Relaxed structures: P63/mmc Ru(0001) on R-3m NaHoS2(0001)

9 cells of Ru(0001) on 4 of NaHoS2(0001), with [2-1-10] along [1-210]; the film is strained by −2.9% and −2.9% in the plane and +1.5% along its normal. The learned potential PET-MAD placed the film on the substrate, for up to three pairs of terminations. DFT then relaxed up to 6 Å on each side of the interface, with the rest of the substrate held and the rest of the film rigid, and the same atoms of each slab alone.

The interface (Ho12Na12Ru54S24), relaxed in r2SCAN+rVV10:
102
Lattice="-7.8649 0 0 3.9324 -6.8112 0 0 0 46.08" pbc="T T F"
Na -1.995 -3.422 6.844
Na -3.961 -0.016 6.844
S -0.011 -4.547 8.201
S -1.977 -1.142 8.201
S -3.927 -4.536 8.258
S -5.894 -1.13 8.258
Ho 1.983 -5.668 9.726
Ho 0.017 -2.263 9.726
Ho -1.988 -5.688 9.785
Ho -3.954 -2.283 9.785
S 0.019 -6.798 11.275
S -1.947 -3.392 11.275
S 1.945 -3.417 11.278
S -0.021 -0.011 11.278
Na -3.932 -4.541 13.056
Na 0 -4.541 13.056
Na -5.899 -1.135 13.056
Na -1.966 -1.135 13.056
S -1.966 -5.676 14.825
S 1.966 -5.676 14.825
S -3.932 -2.27 14.825
S 0 -2.27 14.825
Ho -1.966 -3.406 16.331
Ho 1.966 -3.406 16.331
Ho -3.932 0 16.331
Ho 0 0 16.331
S -3.932 -4.541 17.837
S 0 -4.541 17.837
S -5.899 -1.135 17.837
S -1.966 -1.135 17.837
Na -1.966 -5.676 19.606
Na 1.966 -5.676 19.606
Na -3.932 -2.27 19.606
Na 0 -2.27 19.606
S -3.923 -6.804 21.374
S -5.889 -3.398 21.376
S -1.974 -3.409 21.386
S -3.94 -0.003 21.386
Ho -3.952 -4.552 22.905
Ho 0.021 -4.528 22.882
Ho -5.919 -1.144 22.903
Ho -1.946 -1.122 22.879
S -1.97 -5.676 24.379
S 1.974 -5.672 24.38
S -3.939 -2.272 24.38
S 0.008 -2.263 24.378
Na 0.014 -6.809 25.78
Na -1.955 -3.386 25.779
Ru -3.708 -6.528 28.549
Ru -5.019 -4.257 28.541
Ru 0.218 -4.262 28.544
Ru -6.33 -1.986 28.54
Ru -3.705 -1.988 28.536
Ru -1.092 -6.523 28.575
Ru 1.536 -6.529 28.552
Ru -2.398 -4.264 28.584
Ru -1.089 -1.986 28.551
Ru -3.717 -5.015 30.644
Ru -1.085 -5.011 30.649
Ru 1.532 -5.01 30.639
Ru -5.025 -2.744 30.627
Ru -2.399 -2.741 30.634
Ru 0.223 -2.744 30.637
Ru -6.337 -0.476 30.64
Ru -3.71 -0.473 30.63
Ru -1.087 -0.471 30.645
Ru -3.711 -6.526 32.795
Ru -1.091 -6.528 32.795
Ru 1.531 -6.526 32.795
Ru -5.022 -4.255 32.794
Ru -2.402 -4.256 32.796
Ru 0.222 -4.255 32.795
Ru -6.332 -1.986 32.793
Ru -3.714 -1.986 32.792
Ru -1.09 -1.986 32.794
Ru -3.713 -5.012 34.976
Ru -1.091 -5.012 34.976
Ru 1.53 -5.012 34.976
Ru -5.024 -2.741 34.976
Ru -2.402 -2.741 34.976
Ru 0.219 -2.741 34.976
Ru -6.335 -0.471 34.976
Ru -3.713 -0.471 34.976
Ru -1.091 -0.471 34.976
Ru -3.713 -6.526 37.147
Ru -1.091 -6.526 37.147
Ru 1.53 -6.526 37.147
Ru -5.024 -4.256 37.147
Ru -2.402 -4.256 37.147
Ru 0.219 -4.256 37.147
Ru -6.335 -1.985 37.147
Ru -3.713 -1.985 37.147
Ru -1.091 -1.985 37.147
Ru -3.712 -5.013 39.239
Ru -1.091 -5.013 39.239
Ru 1.531 -5.013 39.239
Ru -5.023 -2.742 39.239
Ru -2.402 -2.742 39.239
Ru 0.22 -2.742 39.239
Ru -6.334 -0.472 39.239
Ru -3.712 -0.472 39.239
Ru -1.091 -0.472 39.239

The strained slab of P63/mmc Ru(0001) alone (Ru54), relaxed in r2SCAN+rVV10:
54
Lattice="-7.8649 0 0 3.9324 -6.8112 0 0 0 24" pbc="T T F"
Ru -3.699 -6.527 6.653
Ru -1.078 -6.527 6.653
Ru 1.544 -6.527 6.653
Ru -5.01 -4.256 6.653
Ru -2.389 -4.256 6.653
Ru 0.233 -4.256 6.653
Ru -6.321 -1.986 6.653
Ru -3.699 -1.986 6.653
Ru -1.078 -1.986 6.653
Ru -3.703 -5.011 8.736
Ru -1.081 -5.011 8.736
Ru 1.541 -5.011 8.736
Ru -5.013 -2.741 8.736
Ru -2.392 -2.741 8.736
Ru 0.23 -2.741 8.736
Ru -6.324 -0.47 8.736
Ru -3.703 -0.47 8.736
Ru -1.081 -0.47 8.736
Ru -3.703 -6.524 10.892
Ru -1.082 -6.524 10.892
Ru 1.54 -6.524 10.892
Ru -5.014 -4.254 10.892
Ru -2.393 -4.254 10.892
Ru 0.229 -4.254 10.892
Ru -6.325 -1.983 10.892
Ru -3.704 -1.983 10.892
Ru -1.082 -1.983 10.892
Ru -3.705 -5.01 13.074
Ru -1.083 -5.01 13.074
Ru 1.538 -5.01 13.074
Ru -5.016 -2.739 13.074
Ru -2.394 -2.739 13.074
Ru 0.227 -2.739 13.074
Ru -6.327 -0.469 13.074
Ru -3.705 -0.469 13.074
Ru -1.083 -0.469 13.074
Ru -3.705 -6.524 15.245
Ru -1.083 -6.524 15.245
Ru 1.538 -6.524 15.245
Ru -5.016 -4.254 15.245
Ru -2.394 -4.254 15.245
Ru 0.227 -4.254 15.245
Ru -6.327 -1.983 15.245
Ru -3.705 -1.983 15.245
Ru -1.083 -1.983 15.245
Ru -3.704 -5.01 17.336
Ru -1.083 -5.01 17.336
Ru 1.539 -5.01 17.336
Ru -5.015 -2.74 17.336
Ru -2.393 -2.74 17.336
Ru 0.228 -2.74 17.336
Ru -6.326 -0.47 17.336
Ru -3.704 -0.47 17.336
Ru -1.083 -0.47 17.336
